Relaxed structures from a DFT study of the step N-HfCl3* + NH3 → N-HfCl2(NH2)* + HCl (earlier: HfCl4 binds at N-H and loses Cl as HCl) on β-Si3N4(0001) with 6.0 NH2 and 6.0 NH per nm²

They can include metastable forms, forms that only their symmetry keeps from distorting, and reference structures, such as a clean host or a free molecule. Many lattices were held, and may come from another functional. Learned potentials proposed many of the starting structures, and made any amorphous part.

A slab (3 Cl, 44 H, 1 Hf, 69 N and 45 Si atoms), relaxed in r2SCAN+rVV10 with the first 60 atoms held:
162
Lattice="13.1581 0 0 -6.5791 11.3953 0 0 0 21" pbc="T T F"
H 10.907 0.976 4.75
H 6.859 1.361 4.75
H 1.971 1.461 4.75
H 4.328 4.775 4.75
H 0.28 5.159 4.75
H 8.55 5.26 4.75
H -2.251 8.573 4.75
H 6.859 8.958 4.75
H 1.971 9.058 4.75
H 4.546 1.866 5.11
H -0.657 2.727 5.11
H 9.268 3.005 5.109
H -2.033 5.664 5.11
H 5.922 6.525 5.11
H 2.69 6.803 5.109
H 4.546 9.463 5.11
H -0.657 10.323 5.11
H -3.89 10.602 5.109
N 8.772 0 5.947
Si 10.487 0.212 5.947
Si 7.731 1.378 5.947
Si 1.52 2.207 5.947
N -0.203 2.392 5.947
N 4.609 2.426 5.947
N 8.752 2.779 5.947
N 2.193 3.798 5.947
Si 3.908 4.011 5.947
Si 1.152 5.177 5.947
Si 8.099 6.006 5.947
N -1.97 6.225 5.947
N 6.376 6.19 5.947
N 2.173 6.577 5.947
N -4.386 7.597 5.947
Si -2.672 7.809 5.947
Si 7.731 8.975 5.947
Si 1.52 9.804 5.947
N -0.203 9.989 5.947
N 4.609 10.023 5.947
N -4.406 10.375 5.947
N 4.386 0 7.399
N 10.985 1.02 7.399
N 1.97 1.372 7.399
N 6.782 1.406 7.399
Si 5.059 1.591 7.399
Si -1.152 2.42 7.399
Si 9.251 3.586 7.399
N -2.193 3.798 7.399
N 4.406 4.818 7.399
N 0.203 5.205 7.399
N 8.549 5.171 7.399
Si -1.52 5.39 7.399
Si 5.427 6.218 7.399
Si 2.672 7.384 7.399
N 4.386 7.597 7.399
N -2.173 8.617 7.399
N 1.97 8.969 7.399
N 6.782 9.003 7.399
Si 5.059 9.188 7.399
Si -1.152 10.017 7.399
Si -3.908 11.183 7.399
Si 10.494 0.201 8.849
Si 7.737 1.389 8.844
N -0.223 2.402 8.845
N 4.614 2.414 8.843
N 6.363 6.186 8.844
N 2.188 6.58 8.84
Si -2.663 7.803 8.85
Si 7.741 8.982 8.85
Si 1.506 9.81 8.829
N 4.622 10.011 8.847
N -4.402 10.389 8.848
N 8.772 0.003 8.861
Si 1.503 2.211 8.852
N 8.753 2.795 8.852
N 2.191 3.799 8.874
Si 3.91 3.999 8.851
Si 1.155 5.185 8.854
Si 8.088 6.005 8.854
N -1.959 6.215 8.851
N -4.381 7.595 8.874
N -0.219 9.992 8.857
N 10.988 1.01 10.297
N 1.948 1.388 10.308
N 6.78 1.394 10.292
Si 5.061 1.584 10.302
Si -1.174 2.42 10.304
Si 9.227 3.598 10.326
N 4.416 4.793 10.307
N 0.214 5.22 10.309
N 8.529 5.177 10.312
Si -1.505 5.396 10.321
Si 5.426 6.194 10.31
Si 2.684 7.384 10.295
N -2.182 8.624 10.3
N 2.008 8.969 10.252
N 6.802 8.997 10.303
Si 5.086 9.174 10.299
Si -1.147 10.015 10.347
Si -3.917 11.209 10.303
N 4.38 0.002 10.401
N 10.948 3.808 10.418
N 4.399 7.586 10.403
Si 7.717 1.312 11.736
N -0.181 2.415 11.687
N 4.556 2.438 11.7
N 8.698 2.718 11.71
N 6.425 6.201 11.695
N -1.989 6.291 11.705
N 2.165 6.547 11.694
Si -2.698 7.84 11.737
Si 1.547 9.817 11.661
N -0.148 9.967 11.729
N 4.602 10.06 11.68
N -4.431 10.338 11.682
Si 10.499 0.23 11.764
Si 1.51 2.225 11.77
Si 3.895 4.022 11.771
Si 1.141 5.171 11.779
Si 8.12 6.005 11.778
Si 7.718 8.966 11.774
N 2.22 11.381 11.836
N 2.192 3.805 11.905
N 8.764 7.603 11.907
H 4.08 1.8 12.343
H 9.458 2.665 12.392
H -0.528 3.072 12.387
H -2.37 5.658 12.41
H 2.926 6.48 12.374
H 6.055 6.837 12.399
H 4.429 9.445 12.466
H -3.919 10.638 12.505
N 6.711 1.091 13.162
N 10.856 1.101 13.198
N 2.016 1.426 13.195
H 5.883 1.682 13.154
N 4.323 4.931 13.174
N 0.164 5.078 13.194
N 8.705 5.201 13.182
N -2.189 8.69 13.211
N 6.758 8.918 13.209
N 1.763 9.077 13.219
H 1.644 8.07 13.274
H 11.808 1.344 13.426
H 8.398 4.257 13.368
H 5.306 5.084 13.35
H 1.602 0.564 13.511
H -0.389 5.883 13.454
H 6.22 9.738 13.454
H -2.977 9.171 13.64
Hf -0.344 10.108 13.817
H -1.933 7.975 13.901
H 2.448 9.402 13.89
H 10.316 0.843 14.017
H 7.229 1.292 14.019
H 2.332 1.977 13.978
H 3.847 4.648 14.021
H 0.666 4.746 14.009
H 8.743 5.752 14.028
H 7.232 8.55 14.023
Cl -2.239 11.269 14.812
Cl -0.254 8.117 15.329
Cl 1.274 11.052 15.502

A slab (3 Cl, 44 H, 1 Hf, 69 N and 45 Si atoms), relaxed in rev-vdW-DF2 with the first 60 atoms held:
162
Lattice="13.1581 0 0 -6.5791 11.3953 0 0 0 21" pbc="T T F"
H 10.907 0.976 4.75
H 6.859 1.361 4.75
H 1.971 1.461 4.75
H 4.328 4.775 4.75
H 0.28 5.159 4.75
H 8.55 5.26 4.75
H -2.251 8.573 4.75
H 6.859 8.958 4.75
H 1.971 9.058 4.75
H 4.546 1.866 5.11
H -0.657 2.727 5.11
H 9.268 3.005 5.109
H -2.033 5.664 5.11
H 5.922 6.525 5.11
H 2.69 6.803 5.109
H 4.546 9.463 5.11
H -0.657 10.323 5.11
H -3.89 10.602 5.109
N 8.772 0 5.947
Si 10.487 0.212 5.947
Si 7.731 1.378 5.947
Si 1.52 2.207 5.947
N -0.203 2.392 5.947
N 4.609 2.426 5.947
N 8.752 2.779 5.947
N 2.193 3.798 5.947
Si 3.908 4.011 5.947
Si 1.152 5.177 5.947
Si 8.099 6.006 5.947
N -1.97 6.225 5.947
N 6.376 6.19 5.947
N 2.173 6.577 5.947
N -4.386 7.597 5.947
Si -2.672 7.809 5.947
Si 7.731 8.975 5.947
Si 1.52 9.804 5.947
N -0.203 9.989 5.947
N 4.609 10.023 5.947
N -4.406 10.375 5.947
N 4.386 0 7.399
N 10.985 1.02 7.399
N 1.97 1.372 7.399
N 6.782 1.406 7.399
Si 5.059 1.591 7.399
Si -1.152 2.42 7.399
Si 9.251 3.586 7.399
N -2.193 3.798 7.399
N 4.406 4.818 7.399
N 0.203 5.205 7.399
N 8.549 5.171 7.399
Si -1.52 5.39 7.399
Si 5.427 6.218 7.399
Si 2.672 7.384 7.399
N 4.386 7.597 7.399
N -2.173 8.617 7.399
N 1.97 8.969 7.399
N 6.782 9.003 7.399
Si 5.059 9.188 7.399
Si -1.152 10.017 7.399
Si -3.908 11.183 7.399
Si 1.51 9.805 8.845
N 8.772 0.003 8.88
Si 10.496 0.208 8.866
Si 7.73 1.388 8.861
Si 1.507 2.206 8.867
N -0.222 2.405 8.857
N 4.612 2.414 8.855
N 8.754 2.794 8.864
N 2.191 3.799 8.892
Si 3.913 4.006 8.867
Si 1.148 5.183 8.87
Si 8.093 5.999 8.87
N -1.96 6.215 8.863
N 6.364 6.188 8.857
N 2.189 6.577 8.853
N -4.381 7.594 8.893
Si -2.659 7.81 8.867
Si 7.734 8.98 8.865
N -0.219 9.993 8.871
N 4.621 10.011 8.859
N -4.401 10.387 8.859
N 10.995 1.008 10.326
N 1.944 1.384 10.336
N 6.778 1.398 10.321
Si 5.054 1.591 10.328
Si -1.166 2.424 10.329
N 4.421 4.791 10.337
N 0.212 5.224 10.338
N 8.524 5.173 10.342
Si -1.513 5.403 10.346
Si 5.436 6.196 10.336
Si 2.682 7.374 10.321
N -2.177 8.624 10.33
N 2.007 8.965 10.278
N 6.801 9.001 10.332
Si 5.079 9.181 10.324
Si -3.919 11.199 10.327
N 4.38 0.002 10.425
Si 9.224 3.589 10.351
N 10.947 3.809 10.442
N 4.4 7.586 10.428
Si -1.137 10.019 10.376
N -0.188 2.418 11.735
N 4.555 2.431 11.748
N 6.42 6.203 11.744
N 2.169 6.549 11.742
Si 1.554 9.809 11.703
N 4.603 10.056 11.726
N -4.426 10.338 11.725
Si 10.505 0.238 11.809
Si 7.71 1.314 11.781
Si 1.51 2.216 11.812
N 8.704 2.72 11.757
Si 3.9 4.027 11.816
Si 1.132 5.172 11.823
Si 8.122 5.996 11.824
N -1.989 6.285 11.751
Si -2.693 7.847 11.783
Si 7.709 8.967 11.818
N -0.149 9.97 11.777
N 2.221 11.382 11.882
N 2.191 3.803 11.951
N 8.763 7.602 11.955
H 4.053 1.786 12.38
H 9.483 2.649 12.432
H -0.527 3.106 12.426
H -2.398 5.644 12.449
H 2.949 6.466 12.415
H 6.055 6.871 12.437
H 4.397 9.422 12.502
H -3.896 10.64 12.547
N 6.7 1.095 13.221
N 2.037 1.41 13.243
H 5.86 1.689 13.201
N 4.319 4.951 13.228
N 0.147 5.063 13.247
N 8.724 5.191 13.236
N 10.851 1.122 13.253
H 1.656 8.045 13.317
N -2.183 8.696 13.272
N 6.741 8.907 13.264
N 1.77 9.062 13.27
H 8.427 4.234 13.418
H 5.31 5.122 13.4
H 11.809 1.38 13.482
H -0.427 5.867 13.504
H 6.188 9.727 13.509
H 1.603 0.547 13.562
H -2.979 9.173 13.712
H 2.463 9.39 13.947
Hf -0.333 10.12 13.876
H 2.311 1.985 14.038
H -1.913 7.972 13.962
H 10.31 0.846 14.077
H 7.226 1.313 14.081
H 3.847 4.65 14.082
H 0.666 4.747 14.069
H 8.745 5.749 14.09
H 7.232 8.547 14.084
Cl -2.223 11.26 14.916
Cl -0.241 8.125 15.397
Cl 1.323 11.063 15.541

A slab (3 Cl, 44 H, 1 Hf, 69 N and 45 Si atoms), relaxed in PBEsol with the first 60 atoms held:
162
Lattice="13.1581 0 0 -6.5791 11.3953 0 0 0 21" pbc="T T F"
H 10.907 0.976 4.75
H 6.859 1.361 4.75
H 1.971 1.461 4.75
H 4.328 4.775 4.75
H 0.28 5.159 4.75
H 8.55 5.26 4.75
H -2.251 8.573 4.75
H 6.859 8.958 4.75
H 1.971 9.058 4.75
H 4.546 1.866 5.11
H -0.657 2.727 5.11
H 9.268 3.005 5.109
H -2.033 5.664 5.11
H 5.922 6.525 5.11
H 2.69 6.803 5.109
H 4.546 9.463 5.11
H -0.657 10.323 5.11
H -3.89 10.602 5.109
N 8.772 0 5.947
Si 10.487 0.212 5.947
Si 7.731 1.378 5.947
Si 1.52 2.207 5.947
N -0.203 2.392 5.947
N 4.609 2.426 5.947
N 8.752 2.779 5.947
N 2.193 3.798 5.947
Si 3.908 4.011 5.947
Si 1.152 5.177 5.947
Si 8.099 6.006 5.947
N -1.97 6.225 5.947
N 6.376 6.19 5.947
N 2.173 6.577 5.947
N -4.386 7.597 5.947
Si -2.672 7.809 5.947
Si 7.731 8.975 5.947
Si 1.52 9.804 5.947
N -0.203 9.989 5.947
N 4.609 10.023 5.947
N -4.406 10.375 5.947
N 4.386 0 7.399
N 10.985 1.02 7.399
N 1.97 1.372 7.399
N 6.782 1.406 7.399
Si 5.059 1.591 7.399
Si -1.152 2.42 7.399
Si 9.251 3.586 7.399
N -2.193 3.798 7.399
N 4.406 4.818 7.399
N 0.203 5.205 7.399
N 8.549 5.171 7.399
Si -1.52 5.39 7.399
Si 5.427 6.218 7.399
Si 2.672 7.384 7.399
N 4.386 7.597 7.399
N -2.173 8.617 7.399
N 1.97 8.969 7.399
N 6.782 9.003 7.399
Si 5.059 9.188 7.399
Si -1.152 10.017 7.399
Si -3.908 11.183 7.399
N 4.61 2.416 8.85
N 2.191 6.575 8.848
Si 1.512 9.806 8.841
N 8.773 0.003 8.881
Si 10.496 0.208 8.859
Si 7.729 1.386 8.856
Si 1.508 2.209 8.86
N -0.22 2.408 8.852
N 8.754 2.79 8.858
N 2.192 3.801 8.892
Si 3.913 4.008 8.862
Si 1.148 5.184 8.863
Si 8.093 5.999 8.864
N -1.965 6.215 8.856
N 6.366 6.192 8.851
N -4.382 7.593 8.894
Si -2.661 7.808 8.861
Si 7.735 8.979 8.859
N -0.216 9.996 8.862
N 4.619 10.012 8.853
N -4.401 10.384 8.852
N 11.007 1.006 10.314
N 1.943 1.379 10.319
N 6.772 1.401 10.31
Si 5.048 1.592 10.32
Si -1.16 2.426 10.324
Si 9.226 3.58 10.344
N 4.431 4.796 10.324
N 0.205 5.229 10.323
N 8.521 5.163 10.328
Si -1.52 5.398 10.335
Si 5.44 6.204 10.329
Si 2.685 7.369 10.316
N -2.17 8.625 10.317
N 2.006 8.959 10.269
N 6.799 9.013 10.32
Si 5.076 9.182 10.315
Si -3.918 11.197 10.314
N 4.377 0.003 10.412
N 10.946 3.804 10.433
N 4.401 7.589 10.422
Si -1.139 10.024 10.358
N -0.18 2.434 11.727
N 4.544 2.43 11.739
N 8.715 2.7 11.746
N 6.43 6.232 11.734
N -2.014 6.271 11.737
N 2.177 6.541 11.735
Si 1.548 9.808 11.687
N 4.588 10.051 11.717
N -4.417 10.334 11.713
Si 10.498 0.239 11.785
Si 7.704 1.303 11.765
Si 1.518 2.218 11.788
Si 3.899 4.03 11.795
Si 1.134 5.168 11.798
Si 8.131 6.005 11.799
Si -2.686 7.847 11.767
Si 7.715 8.965 11.797
N -0.15 9.98 11.75
N 2.193 3.805 11.941
N -4.387 7.608 11.949
N 2.219 11.376 11.871
H 3.983 1.794 12.342
H 9.529 2.556 12.38
H -0.469 3.189 12.381
H -2.528 5.638 12.383
H 2.981 6.398 12.38
H 6.119 6.984 12.375
H 4.265 9.401 12.441
H -3.817 10.573 12.511
H 5.819 1.67 13.107
N 6.669 1.086 13.181
N 10.847 1.162 13.195
N 2.088 1.403 13.192
H 8.519 4.174 13.25
N 0.111 5.043 13.184
N 4.327 4.992 13.166
N 8.759 5.165 13.17
H 5.315 5.254 13.232
N -2.146 8.686 13.241
N 6.714 8.884 13.208
N 1.749 9.051 13.245
H -0.578 5.786 13.319
H 1.65 8.027 13.261
H 11.806 1.473 13.358
H 6.083 9.67 13.375
H 1.709 0.497 13.459
H -2.932 9.129 13.735
Hf -0.334 10.138 13.834
H -1.803 7.972 13.917
H 10.355 0.881 14.048
H 2.272 1.974 14.016
H 2.411 9.385 13.95
H 7.164 1.319 14.058
H 3.957 4.67 14.062
H 0.607 4.856 14.058
H 8.716 5.652 14.066
H 7.198 8.604 14.064
Cl -2.236 11.235 14.867
Cl -0.257 8.195 15.398
Cl 1.319 11.085 15.471

A slab (2 Cl, 46 H, 1 Hf, 70 N and 45 Si atoms), relaxed in r2SCAN+rVV10 with the first 60 atoms held:
164
Lattice="13.1581 0 0 -6.5791 11.3953 0 0 0 21" pbc="T T F"
H 10.907 0.976 4.75
H 6.859 1.361 4.75
H 1.971 1.461 4.75
H 4.328 4.775 4.75
H 0.28 5.159 4.75
H 8.55 5.26 4.75
H -2.251 8.573 4.75
H 6.859 8.958 4.75
H 1.971 9.058 4.75
H 4.546 1.866 5.11
H -0.657 2.727 5.11
H 9.268 3.005 5.109
H -2.033 5.664 5.11
H 5.922 6.525 5.11
H 2.69 6.803 5.109
H 4.546 9.463 5.11
H -0.657 10.323 5.11
H -3.89 10.602 5.109
N 8.772 0 5.947
Si 10.487 0.212 5.947
Si 7.731 1.378 5.947
Si 1.52 2.207 5.947
N -0.203 2.392 5.947
N 4.609 2.426 5.947
N 8.752 2.779 5.947
N 2.193 3.798 5.947
Si 3.908 4.011 5.947
Si 1.152 5.177 5.947
Si 8.099 6.006 5.947
N -1.97 6.225 5.947
N 6.376 6.19 5.947
N 2.173 6.577 5.947
N -4.386 7.597 5.947
Si -2.672 7.809 5.947
Si 7.731 8.975 5.947
Si 1.52 9.804 5.947
N -0.203 9.989 5.947
N 4.609 10.023 5.947
N -4.406 10.375 5.947
N 4.386 0 7.399
N 10.985 1.02 7.399
N 1.97 1.372 7.399
N 6.782 1.406 7.399
Si 5.059 1.591 7.399
Si -1.152 2.42 7.399
Si 9.251 3.586 7.399
N -2.193 3.798 7.399
N 4.406 4.818 7.399
N 0.203 5.205 7.399
N 8.549 5.171 7.399
Si -1.52 5.39 7.399
Si 5.427 6.218 7.399
Si 2.672 7.384 7.399
N 4.386 7.597 7.399
N -2.173 8.617 7.399
N 1.97 8.969 7.399
N 6.782 9.003 7.399
Si 5.059 9.188 7.399
Si -1.152 10.017 7.399
Si -3.908 11.183 7.399
Si 7.74 1.39 8.844
N 4.614 2.415 8.845
N 6.36 6.177 8.845
N 2.183 6.582 8.842
Si -2.669 7.803 8.843
Si 7.735 8.975 8.844
Si 1.511 9.811 8.834
N -0.215 9.993 8.849
N 4.617 10.011 8.844
N -4.405 10.383 8.846
N 8.777 0.005 8.863
Si 10.497 0.205 8.851
Si 1.508 2.21 8.857
N -0.219 2.402 8.851
N 8.759 2.795 8.852
N 2.191 3.799 8.875
Si 3.91 4.001 8.852
Si 1.154 5.186 8.855
Si 8.085 6.003 8.851
N -1.958 6.219 8.854
N 8.773 7.591 8.864
N 11.002 1.013 10.301
N 1.961 1.388 10.319
N 6.783 1.394 10.292
Si 5.064 1.579 10.299
Si -1.162 2.427 10.318
Si 9.238 3.603 10.322
N 4.412 4.789 10.311
N 0.215 5.227 10.313
N 8.535 5.178 10.306
Si -1.502 5.413 10.332
Si 5.422 6.192 10.311
Si 2.672 7.389 10.3
N -2.203 8.642 10.283
N 6.778 8.949 10.278
N 2.002 8.975 10.264
Si 5.072 9.163 10.29
Si -1.147 10.021 10.33
Si -3.922 11.194 10.306
N 4.376 0.002 10.385
N -2.199 3.819 10.43
N 4.387 7.578 10.403
Si 7.73 1.319 11.731
N -0.171 2.438 11.715
N 4.57 2.444 11.697
N 8.711 2.722 11.702
N 6.423 6.189 11.697
N -1.974 6.324 11.721
N 2.156 6.559 11.703
Si -2.701 7.863 11.727
Si 7.694 8.956 11.747
Si 1.528 9.817 11.684
N -0.161 9.976 11.709
N 4.603 10.054 11.673
N -4.488 10.355 11.687
Si 10.497 0.223 11.757
Si 1.524 2.23 11.773
Si 3.896 4.022 11.778
Si 1.142 5.181 11.782
Si 8.12 6.008 11.768
N 2.221 11.38 11.833
N 2.193 3.814 11.896
N 8.761 7.607 11.883
H 4.307 1.801 12.44
H 9.469 2.668 12.386
H -0.498 3.155 12.366
H -2.351 5.696 12.432
H 2.909 6.513 12.391
H 6.058 6.831 12.399
H 4.383 9.431 12.443
H -4.725 11.044 12.421
H -3.042 9.692 12.903
N -2.347 8.951 13.095
N 6.781 1.113 13.19
N 10.865 1.102 13.186
N 1.862 1.295 13.198
N 4.324 4.914 13.189
N 0.164 5.08 13.198
N 8.714 5.211 13.174
N 6.734 8.905 13.184
H 6.015 1.769 13.295
N 1.759 9.126 13.257
H 11.819 1.37 13.373
H 8.417 4.264 13.357
H 5.304 5.079 13.37
H 1.624 8.13 13.39
H 6.191 9.727 13.412
H 2.802 1.111 13.55
H -0.379 5.894 13.461
Hf -0.484 10.127 13.788
H 2.419 9.501 13.924
H 10.363 0.834 14.024
H 7.374 1.192 14.02
H 1.261 1.527 13.98
H 3.835 4.637 14.03
H 0.683 4.763 14.008
H 8.747 5.76 14.021
H -2.637 8.485 13.954
H 7.242 8.584 13.999
N -2.084 11.329 14.45
H -2.919 10.885 14.823
H 4.76 0.639 15.135
Cl -0.497 8.028 15.136
Cl 0.994 11.006 15.662

A slab (2 Cl, 46 H, 1 Hf, 70 N and 45 Si atoms), relaxed in rev-vdW-DF2 with the first 60 atoms held:
164
Lattice="13.1581 0 0 -6.5791 11.3953 0 0 0 21" pbc="T T F"
H 10.907 0.976 4.75
H 6.859 1.361 4.75
H 1.971 1.461 4.75
H 4.328 4.775 4.75
H 0.28 5.159 4.75
H 8.55 5.26 4.75
H -2.251 8.573 4.75
H 6.859 8.958 4.75
H 1.971 9.058 4.75
H 4.546 1.866 5.11
H -0.657 2.727 5.11
H 9.268 3.005 5.109
H -2.033 5.664 5.11
H 5.922 6.525 5.11
H 2.69 6.803 5.109
H 4.546 9.463 5.11
H -0.657 10.323 5.11
H -3.89 10.602 5.109
N 8.772 0 5.947
Si 10.487 0.212 5.947
Si 7.731 1.378 5.947
Si 1.52 2.207 5.947
N -0.203 2.392 5.947
N 4.609 2.426 5.947
N 8.752 2.779 5.947
N 2.193 3.798 5.947
Si 3.908 4.011 5.947
Si 1.152 5.177 5.947
Si 8.099 6.006 5.947
N -1.97 6.225 5.947
N 6.376 6.19 5.947
N 2.173 6.577 5.947
N -4.386 7.597 5.947
Si -2.672 7.809 5.947
Si 7.731 8.975 5.947
Si 1.52 9.804 5.947
N -0.203 9.989 5.947
N 4.609 10.023 5.947
N -4.406 10.375 5.947
N 4.386 0 7.399
N 10.985 1.02 7.399
N 1.97 1.372 7.399
N 6.782 1.406 7.399
Si 5.059 1.591 7.399
Si -1.152 2.42 7.399
Si 9.251 3.586 7.399
N -2.193 3.798 7.399
N 4.406 4.818 7.399
N 0.203 5.205 7.399
N 8.549 5.171 7.399
Si -1.52 5.39 7.399
Si 5.427 6.218 7.399
Si 2.672 7.384 7.399
N 4.386 7.597 7.399
N -2.173 8.617 7.399
N 1.97 8.969 7.399
N 6.782 9.003 7.399
Si 5.059 9.188 7.399
Si -1.152 10.017 7.399
Si -3.908 11.183 7.399
Si 1.514 9.806 8.85
N 8.777 0.005 8.882
Si 10.5 0.211 8.868
Si 7.733 1.388 8.86
Si 1.512 2.204 8.873
N -0.219 2.404 8.863
N 4.612 2.415 8.857
N 8.761 2.793 8.864
N 2.191 3.799 8.893
Si 3.912 4.008 8.868
Si 1.147 5.184 8.871
Si 8.089 5.997 8.867
N -1.958 6.219 8.866
N 6.36 6.178 8.858
N 2.185 6.58 8.854
N 8.774 7.591 8.882
Si -2.666 7.81 8.859
Si 7.728 8.973 8.859
N -0.215 9.995 8.863
N 4.616 10.011 8.856
N -4.407 10.383 8.859
N 11.008 1.011 10.33
N 1.958 1.386 10.35
N 6.781 1.398 10.321
Si 5.056 1.586 10.324
Si -1.153 2.43 10.344
Si 9.236 3.593 10.347
N 4.417 4.787 10.341
N 0.214 5.231 10.343
N 8.531 5.173 10.335
Si 5.431 6.193 10.337
Si 2.669 7.379 10.326
N -2.2 8.643 10.313
N 6.776 8.947 10.306
N 2.001 8.971 10.291
Si 5.065 9.168 10.314
Si -3.926 11.184 10.333
N 4.374 0.003 10.41
Si -1.509 5.419 10.357
N 4.387 7.577 10.427
Si -1.139 10.025 10.358
N -2.199 3.819 10.454
N 4.57 2.44 11.745
N 8.717 2.724 11.748
N 6.417 6.19 11.746
Si 1.533 9.808 11.726
N 4.604 10.048 11.72
N -4.486 10.355 11.734
Si 10.503 0.229 11.801
Si 7.722 1.32 11.774
Si 1.525 2.226 11.817
N -0.177 2.441 11.763
Si 3.902 4.03 11.824
Si 1.133 5.185 11.828
Si 8.123 5.998 11.813
N -1.973 6.319 11.768
N 2.159 6.565 11.752
Si -2.696 7.87 11.771
Si 7.684 8.955 11.791
N -0.165 9.978 11.758
N 2.193 3.816 11.944
N 8.76 7.605 11.931
N 2.222 11.379 11.879
H 9.495 2.649 12.424
H -0.499 3.184 12.407
H 2.933 6.501 12.433
H 6.059 6.865 12.437
H 4.294 1.783 12.483
H -2.379 5.681 12.471
H 4.35 9.408 12.477
H -4.727 11.06 12.468
H -3.055 9.708 12.955
N 6.771 1.116 13.248
N 10.859 1.123 13.24
N 4.322 4.935 13.244
N 8.736 5.199 13.225
N 6.716 8.888 13.239
N -2.347 8.965 13.151
N 1.859 1.28 13.253
H 5.999 1.782 13.349
N 0.146 5.069 13.252
N 1.764 9.112 13.31
H 11.818 1.41 13.424
H 8.445 4.239 13.404
H 5.309 5.115 13.424
H 1.637 8.106 13.439
H -0.408 5.886 13.52
H 6.157 9.71 13.468
H 2.805 1.109 13.626
Hf -0.477 10.139 13.847
H 1.231 1.496 14.029
H -2.638 8.485 14.014
H 2.426 9.497 13.986
H 10.358 0.84 14.085
H 7.377 1.204 14.081
H 3.833 4.644 14.092
H 0.679 4.753 14.067
H 8.75 5.755 14.081
H 7.24 8.574 14.058
N -2.078 11.34 14.54
H -2.913 10.884 14.925
H 4.772 0.654 15.232
Cl -0.499 8.048 15.217
Cl 1.046 11.018 15.704

A slab (2 Cl, 46 H, 1 Hf, 70 N and 45 Si atoms), relaxed in PBEsol with the first 60 atoms held:
164
Lattice="13.1581 0 0 -6.5791 11.3953 0 0 0 21" pbc="T T F"
H 10.907 0.976 4.75
H 6.859 1.361 4.75
H 1.971 1.461 4.75
H 4.328 4.775 4.75
H 0.28 5.159 4.75
H 8.55 5.26 4.75
H -2.251 8.573 4.75
H 6.859 8.958 4.75
H 1.971 9.058 4.75
H 4.546 1.866 5.11
H -0.657 2.727 5.11
H 9.268 3.005 5.109
H -2.033 5.664 5.11
H 5.922 6.525 5.11
H 2.69 6.803 5.109
H 4.546 9.463 5.11
H -0.657 10.323 5.11
H -3.89 10.602 5.109
N 8.772 0 5.947
Si 10.487 0.212 5.947
Si 7.731 1.378 5.947
Si 1.52 2.207 5.947
N -0.203 2.392 5.947
N 4.609 2.426 5.947
N 8.752 2.779 5.947
N 2.193 3.798 5.947
Si 3.908 4.011 5.947
Si 1.152 5.177 5.947
Si 8.099 6.006 5.947
N -1.97 6.225 5.947
N 6.376 6.19 5.947
N 2.173 6.577 5.947
N -4.386 7.597 5.947
Si -2.672 7.809 5.947
Si 7.731 8.975 5.947
Si 1.52 9.804 5.947
N -0.203 9.989 5.947
N 4.609 10.023 5.947
N -4.406 10.375 5.947
N 4.386 0 7.399
N 10.985 1.02 7.399
N 1.97 1.372 7.399
N 6.782 1.406 7.399
Si 5.059 1.591 7.399
Si -1.152 2.42 7.399
Si 9.251 3.586 7.399
N -2.193 3.798 7.399
N 4.406 4.818 7.399
N 0.203 5.205 7.399
N 8.549 5.171 7.399
Si -1.52 5.39 7.399
Si 5.427 6.218 7.399
Si 2.672 7.384 7.399
N 4.386 7.597 7.399
N -2.173 8.617 7.399
N 1.97 8.969 7.399
N 6.782 9.003 7.399
Si 5.059 9.188 7.399
Si -1.152 10.017 7.399
Si -3.908 11.183 7.399
N 2.185 6.578 8.85
Si 1.517 9.806 8.847
N 4.612 10.012 8.85
N 8.778 0.005 8.883
Si 10.5 0.211 8.861
Si 7.734 1.387 8.855
Si 1.514 2.206 8.867
N -0.216 2.406 8.858
N 4.611 2.419 8.851
N 8.762 2.789 8.858
N 2.191 3.801 8.893
Si 3.912 4.009 8.863
Si 1.147 5.184 8.865
Si 8.089 5.997 8.861
N -1.962 6.219 8.86
N 6.361 6.18 8.853
N 8.772 7.589 8.881
Si -2.67 7.808 8.852
Si 7.728 8.972 8.853
N -0.211 9.997 8.853
N -4.406 10.379 8.852
N 11.019 1.01 10.318
N 1.96 1.381 10.335
N 6.776 1.401 10.308
Si 5.052 1.588 10.314
Si -1.148 2.434 10.338
Si 9.239 3.586 10.339
N 4.425 4.79 10.329
N 0.208 5.234 10.33
N 8.529 5.164 10.322
Si -1.515 5.418 10.348
Si 5.434 6.199 10.331
Si 2.67 7.373 10.321
N -2.197 8.648 10.295
N 1.997 8.964 10.285
N 6.771 8.959 10.294
Si 5.059 9.168 10.305
Si -1.142 10.032 10.337
Si -3.924 11.18 10.322
N 4.373 0.006 10.394
N -2.199 3.818 10.448
N 4.386 7.578 10.422
N 4.562 2.44 11.733
N 8.731 2.705 11.736
N 6.425 6.216 11.736
N 2.168 6.553 11.744
Si -2.695 7.876 11.75
Si 1.524 9.808 11.713
N -0.168 9.989 11.729
N 4.583 10.041 11.711
N -4.478 10.355 11.726
Si 10.495 0.23 11.777
Si 7.719 1.312 11.756
Si 1.532 2.22 11.799
N -0.169 2.453 11.754
Si 3.897 4.032 11.804
Si 1.135 5.178 11.804
Si 8.13 6.008 11.787
N -1.994 6.314 11.754
Si 7.688 8.959 11.77
N 2.193 3.811 11.939
N -4.395 7.613 11.915
N 2.219 11.374 11.872
H 9.542 2.558 12.372
H -0.446 3.25 12.366
H -2.497 5.684 12.411
H 2.967 6.431 12.396
H 6.119 6.971 12.378
H 4.212 9.389 12.412
H -4.74 11.086 12.443
H 4.252 1.777 12.456
H -3.074 9.709 12.899
N -2.344 8.982 13.11
N 6.744 1.113 13.206
N 10.865 1.165 13.177
N 1.874 1.252 13.211
H 8.541 4.185 13.235
N 4.327 4.975 13.186
N 0.117 5.052 13.199
N 8.772 5.179 13.16
N 6.691 8.87 13.185
H 11.821 1.512 13.275
H 5.962 1.775 13.262
H 5.312 5.24 13.265
N 1.732 9.105 13.291
H 6.04 9.644 13.33
H -0.519 5.834 13.384
H 1.607 8.094 13.4
H 2.824 1.041 13.574
Hf -0.501 10.172 13.796
H 1.255 1.464 13.996
H -2.609 8.505 13.985
H 7.2 8.643 14.041
H 2.359 9.497 13.996
H 10.428 0.885 14.058
H 7.321 1.2 14.063
H 3.928 4.668 14.074
H 0.632 4.817 14.05
H 8.714 5.662 14.057
N -2.11 11.385 14.448
H -2.905 10.901 14.884
H 4.76 0.7 15.131
Cl -0.556 8.146 15.228
Cl 1.01 11.051 15.643
